Relaxed structures: Pbcn Mo2C(010) on P6/mmm LaZn5(11-21)

2 cells of Mo2C(010) on 1 of LaZn5(11-21), with [101] along [1-213]; the film is strained by −0.8% and −4.3% in the plane and +2.8% along its normal. The learned potential PET-MAD placed the film on the substrate, for up to three pairs of terminations. DFT then relaxed up to 6 Å on each side of the interface, with the rest of the substrate held and the rest of the film rigid, and the same atoms of each slab alone.

The interface (16 C, 6 La, 32 Mo and 30 Zn atoms), relaxed in r2SCAN+rVV10:
84
Lattice="6.8383 0 0 -0.4188 6.8255 0 0 0 38.4" pbc="T T F"
Zn 2.89 3.696 6.765
La 5.145 1.587 7.436
Zn 0.421 3.9 7.423
Zn 2.548 6.157 7.421
Zn 1.786 1.58 7.495
Zn 4.94 4.93 7.494
Zn 0.221 6.219 8.556
Zn 2.808 0.614 9.742
Zn 0.418 1.73 9.729
Zn 5.973 3.982 9.741
Zn 4.717 6.297 9.73
La 2.544 4.04 9.801
Zn 4.915 1.808 10.858
Zn 2.559 1.881 11.99
Zn 0.209 3.019 11.99
Zn 4.699 4.156 11.99
La 0 6.432 11.99
Zn 3.419 6.432 11.99
Zn 2.349 4.222 13.125
La 4.674 2.04 14.214
Zn 2.147 6.582 14.249
Zn 1.305 2.054 14.283
Zn 0.005 4.286 14.252
Zn 4.485 5.418 14.264
Zn -0.21 6.639 15.36
Zn 2.306 1.114 16.477
Zn -0.094 2.103 16.502
Zn 5.553 4.426 16.502
La 2.197 4.452 16.536
Zn 4.341 6.765 16.489
Zn 4.723 2.347 18.326
Zn 3.36 0.192 18.48
Zn -0.004 3.526 18.545
La 6.41 6.633 18.828
Zn 2.316 2.409 18.942
Zn 3.28 4.86 19.541
C 4.879 5.571 20.709
Mo 4.669 0.67 20.814
C 1.521 2.065 20.771
Mo 5.356 3.618 20.799
Mo 2.194 0.199 20.93
Mo 1.116 4.043 20.868
C 5.014 2.15 22.246
C 1.41 5.51 22.319
Mo 0.206 1.832 22.385
Mo 2.98 2.402 22.403
Mo 3.466 5.25 22.383
Mo 6.214 5.829 22.357
Mo 2.046 0.15 23.848
Mo 4.808 0.691 23.823
Mo 5.256 3.567 23.825
C 0.001 0.406 23.899
C 3.219 3.829 23.899
Mo 1.177 4.088 23.851
C 3.435 0.421 25.418
Mo 0.183 1.819 25.432
Mo 3.04 2.421 25.429
C -0.207 3.823 25.419
Mo 3.401 5.243 25.425
Mo 6.252 5.83 25.436
Mo 2.007 0.111 26.941
Mo 4.85 0.721 26.941
Mo 5.217 3.524 26.941
Mo 1.221 4.134 26.941
C 1.611 2.121 26.952
C 4.821 5.534 26.952
Mo 0.216 1.852 28.518
C 5.032 2.123 28.5
Mo 3.011 2.393 28.514
Mo 3.425 5.265 28.518
C 1.403 5.535 28.5
Mo 6.221 5.806 28.514
Mo 2.053 0.154 30.019
Mo 4.803 0.677 30.015
Mo 5.263 3.567 30.019
Mo 1.174 4.09 30.015
C 0.007 0.412 30.062
C 3.217 3.825 30.062
Mo 0.32 1.954 31.431
Mo 2.907 2.288 31.433
Mo 3.529 5.367 31.431
Mo 6.117 5.701 31.433
C 3.428 0.415 31.679
C -0.2 3.828 31.679

The slab of P6/mmm LaZn5(11-21) alone (6 La and 30 Zn atoms), relaxed in r2SCAN+rVV10:
36
Lattice="6.8383 0 0 -0.4188 6.8255 0 0 0 25.6" pbc="T T F"
Zn 2.89 3.696 6.759
La 5.145 1.587 7.43
Zn 0.421 3.9 7.416
Zn 2.548 6.157 7.414
Zn 1.786 1.58 7.489
Zn 4.94 4.93 7.487
Zn 0.221 6.219 8.549
Zn 2.808 0.614 9.735
Zn 0.418 1.73 9.722
Zn 5.973 3.982 9.734
Zn 4.717 6.297 9.723
La 2.544 4.04 9.795
Zn 4.915 1.808 10.852
Zn 2.559 1.881 11.983
Zn 0.209 3.019 11.983
Zn 4.699 4.156 11.983
La 0 6.432 11.983
Zn 3.419 6.432 11.983
Zn 2.349 4.222 13.119
Zn 1.271 2.024 14.241
La 4.664 2.045 14.247
Zn 4.477 5.434 14.241
Zn -0.004 4.289 14.253
Zn 2.139 6.568 14.252
Zn -0.211 6.63 15.395
Zn 2.295 1.008 16.52
Zn -0.027 2.146 16.483
La 2.125 4.434 16.54
Zn 5.555 4.474 16.52
Zn 4.278 6.722 16.484
Zn 4.474 2.224 17.707
Zn 3.376 0.006 18.717
Zn 6.621 3.457 18.717
La 6.78 0.056 18.777
Zn 2.185 2.352 18.869
Zn 4.207 4.502 18.869

The strained slab of Pbcn Mo2C(010) alone (16 C and 32 Mo atoms), relaxed in r2SCAN+rVV10:
48
Lattice="6.8383 0 0 -0.4188 6.8255 0 0 0 24" pbc="T T F"
C 1.628 2.127 6.49
C 4.838 5.539 6.49
Mo 2.191 0.272 6.708
Mo 4.699 0.57 6.709
Mo 5.401 3.685 6.708
Mo 1.07 3.983 6.709
C 5.049 2.127 8.064
C 1.421 5.54 8.064
Mo 0.251 1.875 8.225
Mo 3.009 2.379 8.223
Mo 3.461 5.287 8.225
Mo 6.218 5.792 8.223
Mo 2.063 0.167 9.639
Mo 4.826 0.674 9.639
Mo 5.272 3.58 9.639
Mo 1.197 4.087 9.639
C 0.025 0.42 9.711
C 3.235 3.833 9.711
C 3.445 0.421 11.23
Mo 0.201 1.829 11.244
Mo 3.059 2.425 11.245
C -0.184 3.834 11.23
Mo 3.41 5.241 11.244
Mo 6.269 5.838 11.245
Mo 2.024 0.116 12.757
Mo 4.867 0.726 12.757
C 1.628 2.126 12.768
Mo 5.233 3.529 12.757
Mo 1.238 4.138 12.757
C 4.837 5.539 12.768
Mo 0.232 1.857 14.335
C 5.049 2.127 14.316
Mo 3.028 2.398 14.33
Mo 3.442 5.269 14.335
C 1.42 5.54 14.316
Mo 6.238 5.811 14.33
Mo 2.07 0.159 15.835
Mo 4.819 0.681 15.831
Mo 5.279 3.572 15.835
Mo 1.191 4.094 15.831
C 0.024 0.417 15.878
C 3.233 3.83 15.878
Mo 0.336 1.958 17.247
Mo 2.923 2.293 17.249
Mo 3.546 5.371 17.247
Mo 6.133 5.706 17.249
C 3.445 0.42 17.495
C -0.184 3.833 17.495

The interface (16 C, 6 La, 32 Mo and 30 Zn atoms), relaxed in r2SCAN+rVV10:
84
Lattice="6.8383 0 0 -0.4188 6.8255 0 0 0 38.4" pbc="T T F"
Zn 3.077 1.483 6.938
Zn 5.119 3.65 6.934
La 0.441 6.009 7.039
Zn 0.629 2.509 7.103
Zn 3.943 6.038 7.104
Zn 2.797 3.796 8.072
Zn 1.721 1.544 9.282
La 5.131 1.602 9.25
Zn 0.475 3.886 9.327
Zn 4.979 5.005 9.282
Zn 2.562 6.107 9.325
Zn 0.218 6.223 10.425
Zn 2.782 0.602 11.547
Zn 0.425 1.75 11.53
La 2.597 3.989 11.548
Zn 5.984 4.008 11.547
Zn 4.696 6.288 11.533
Zn 4.908 1.816 12.649
Zn 2.559 1.881 13.785
Zn 0.209 3.019 13.785
Zn 4.699 4.156 13.785
La 0 6.432 13.785
Zn 3.419 6.432 13.785
Zn 2.353 4.216 14.97
Zn 1.249 2.044 15.993
Zn -0.042 4.29 16.042
Zn 4.466 5.435 15.978
La 4.681 2.073 16.074
Zn 2.169 6.63 16.098
Zn -0.209 6.611 17.094
Zn 0.193 1.979 18.224
Zn 4.352 6.519 18.168
La 1.866 4.603 18.444
Zn 2.226 0.905 19.118
Zn 5.185 4.326 19.201
Zn 4.968 1.85 19.393
Mo 6.34 6.662 20.411
C 0.034 4.723 20.471
C 3.551 1.266 20.688
Mo 0.471 2.754 20.733
Mo 3.688 6.172 20.708
Mo 3.123 3.216 20.813
C 0.153 1.183 22.084
Mo 1.367 4.998 22.147
Mo 2.18 0.97 22.226
Mo 5.002 1.544 22.238
Mo 5.472 4.439 22.185
C 3.422 4.728 22.174
Mo 0.41 2.711 23.643
C 5.217 2.995 23.707
Mo 3.179 3.255 23.673
Mo 3.608 6.136 23.701
C 1.563 6.366 23.731
Mo 6.377 6.643 23.672
C 1.783 2.972 25.237
Mo 2.173 0.973 25.256
Mo 5.037 1.586 25.262
Mo 5.391 4.391 25.253
Mo 1.401 4.97 25.267
C 5.004 6.4 25.26
C 3.602 1.269 26.779
Mo 0.369 2.672 26.768
Mo 3.212 3.282 26.768
C -0.027 4.682 26.779
Mo 3.579 6.085 26.768
Mo 6.422 6.695 26.768
Mo 2.206 1 28.346
C 0.184 1.27 28.327
Mo 5.002 1.541 28.341
Mo 5.416 4.413 28.346
C 3.394 4.683 28.327
Mo 1.373 4.954 28.341
Mo 0.415 2.715 29.846
Mo 3.165 3.237 29.843
Mo 3.625 6.128 29.846
Mo 6.375 6.65 29.843
C 5.207 2.973 29.889
C 1.579 6.386 29.889
Mo 2.31 1.102 31.259
Mo 4.897 1.436 31.26
Mo 5.52 4.514 31.259
Mo 1.269 4.849 31.26
C 1.79 2.976 31.506
C 5 6.389 31.506

The slab of P6/mmm LaZn5(11-21) alone (6 La and 30 Zn atoms), relaxed in r2SCAN+rVV10:
36
Lattice="6.8383 0 0 -0.4188 6.8255 0 0 0 25.6" pbc="T T F"
Zn 3.077 1.483 6.759
Zn 5.119 3.65 6.754
Zn 0.629 2.509 6.923
La 0.441 6.009 6.859
Zn 3.943 6.038 6.924
Zn 2.797 3.796 7.892
Zn 1.721 1.544 9.103
La 5.131 1.602 9.071
Zn 0.475 3.886 9.147
Zn 4.979 5.005 9.103
Zn 2.562 6.107 9.145
Zn 0.218 6.223 10.245
Zn 2.782 0.602 11.367
Zn 0.425 1.75 11.351
La 2.597 3.989 11.368
Zn 5.984 4.008 11.367
Zn 4.696 6.288 11.354
Zn 4.908 1.816 12.47
Zn 2.559 1.881 13.605
Zn 0.209 3.019 13.605
Zn 4.699 4.156 13.605
La 0 6.432 13.605
Zn 3.419 6.432 13.605
Zn 2.333 4.237 14.764
La 4.714 1.998 15.817
Zn 1.292 2.052 15.866
Zn -0.017 4.283 15.894
Zn 4.45 5.411 15.866
Zn 2.144 6.581 15.894
Zn -0.191 6.611 17.078
Zn 2.317 1.113 18.124
Zn 5.451 4.444 18.124
Zn -0.028 2.062 18.233
La 2.072 4.482 18.166
Zn 4.359 6.726 18.232
Zn 4.347 2.342 18.845

The interface (16 C, 6 La, 32 Mo and 30 Zn atoms), relaxed in r2SCAN+rVV10:
84
Lattice="6.8383 0 0 -0.4188 6.8255 0 0 0 38.4" pbc="T T F"
Zn 2.89 3.696 6.777
La 5.145 1.587 7.449
Zn 0.421 3.9 7.435
Zn 2.548 6.157 7.433
Zn 1.786 1.58 7.507
Zn 4.94 4.93 7.506
Zn 0.221 6.219 8.568
Zn 0.418 1.73 9.741
Zn 4.717 6.297 9.742
Zn 2.808 0.614 9.754
La 2.544 4.04 9.814
Zn 5.973 3.982 9.753
Zn 4.915 1.808 10.87
Zn 2.559 1.881 12.002
Zn 0.209 3.019 12.002
Zn 4.699 4.156 12.002
La 0 6.432 12.002
Zn 3.419 6.432 12.002
Zn 2.349 4.222 13.137
La 4.687 2.015 14.248
Zn -0.063 4.287 14.245
Zn 1.277 2.042 14.268
Zn 4.448 5.429 14.268
Zn 2.13 6.616 14.264
Zn -0.241 6.643 15.347
Zn -0.02 2.178 16.522
Zn 5.482 4.405 16.535
La 2.039 4.475 16.46
Zn 4.212 6.695 16.55
Zn 2.341 1.072 16.57
Zn 4.639 2.089 17.834
Zn 4.018 4.396 18.677
La -0.303 6.652 18.67
Zn 2.269 2.544 18.755
Zn 6.63 3.277 19.213
Zn 3.093 6.76 19.193
C 3.342 1.62 20.639
C -0.191 5.003 20.611
Mo 1.8 4.786 20.742
Mo 5.311 1.473 20.828
Mo 1.375 1.74 21.008
Mo 4.661 5.181 21.002
Mo 3.212 0.129 22.242
C 1.65 3.36 22.22
Mo 0.035 6.458 22.243
C 4.849 6.791 22.236
Mo 3.665 3.048 22.276
Mo 6.45 3.595 22.261
C 5.049 3.321 23.822
Mo 1.798 4.713 23.842
C 1.413 6.727 23.815
Mo 5.415 1.302 23.861
Mo 1.455 1.924 23.858
Mo 4.672 5.344 23.863
C 0.022 1.614 25.338
C 3.232 5.029 25.337
Mo 3.26 0.214 25.352
Mo 3.63 3.021 25.357
Mo 6.473 3.628 25.355
Mo 0.002 6.43 25.358
Mo 5.476 1.344 26.907
C 3.442 1.617 26.915
Mo 1.409 1.89 26.905
Mo 1.847 4.757 26.907
C -0.187 5.03 26.915
Mo 4.619 5.303 26.905
Mo 3.216 0.186 28.43
Mo 3.669 3.048 28.429
C 1.629 3.323 28.424
Mo 6.426 3.599 28.43
Mo 0.041 6.461 28.429
C 4.838 6.736 28.424
Mo 5.405 1.286 30.025
Mo 1.48 1.946 30.024
C 5.048 3.321 30.049
Mo 1.777 4.699 30.025
Mo 4.69 5.359 30.024
C 1.42 6.734 30.049
Mo 3.418 0.144 31.298
Mo 3.47 3.086 31.296
Mo -0.211 3.557 31.298
Mo -0.158 6.499 31.296
C 0.022 1.613 31.676
C 3.232 5.026 31.676

The strained slab of Pbcn Mo2C(010) alone (16 C and 32 Mo atoms), relaxed in r2SCAN+rVV10:
48
Lattice="6.8383 0 0 -0.4188 6.8255 0 0 0 25.6" pbc="T T F"
C 3.413 1.624 7.314
C -0.216 5.037 7.314
Mo 5.38 1.506 7.644
Mo 1.446 1.742 7.644
Mo 1.751 4.919 7.644
Mo 4.656 5.155 7.644
Mo 3.177 0.136 8.891
Mo 3.649 3.112 8.89
C 1.599 3.33 8.899
Mo 6.387 3.549 8.891
Mo 0.021 6.525 8.89
C 4.809 6.743 8.899
Mo 5.396 1.297 10.527
Mo 1.43 1.951 10.527
C 5.018 3.33 10.486
Mo 1.767 4.71 10.527
Mo 4.64 5.364 10.526
C 1.389 6.743 10.486
Mo 3.219 0.221 12.039
C -0.007 1.624 12.005
Mo 3.607 3.028 12.039
Mo 6.429 3.634 12.039
C 3.203 5.037 12.005
Mo -0.022 6.441 12.039
Mo 5.447 1.351 13.579
C 3.412 1.624 13.586
Mo 1.38 1.897 13.577
Mo 1.818 4.764 13.579
C -0.216 5.037 13.586
Mo 4.59 5.31 13.577
Mo 3.187 0.193 15.102
Mo 3.64 3.055 15.101
C 1.599 3.33 15.096
Mo 6.396 3.606 15.102
Mo 0.011 6.468 15.101
C 4.809 6.743 15.096
Mo 5.376 1.293 16.697
Mo 1.451 1.953 16.696
C 5.019 3.328 16.721
Mo 1.747 4.706 16.697
Mo 4.66 5.365 16.696
C 1.39 6.74 16.721
Mo 3.389 0.151 17.97
Mo 3.441 3.093 17.968
Mo 6.598 3.564 17.97
Mo -0.188 6.506 17.968
C -0.007 1.621 18.348
C 3.203 5.033 18.348
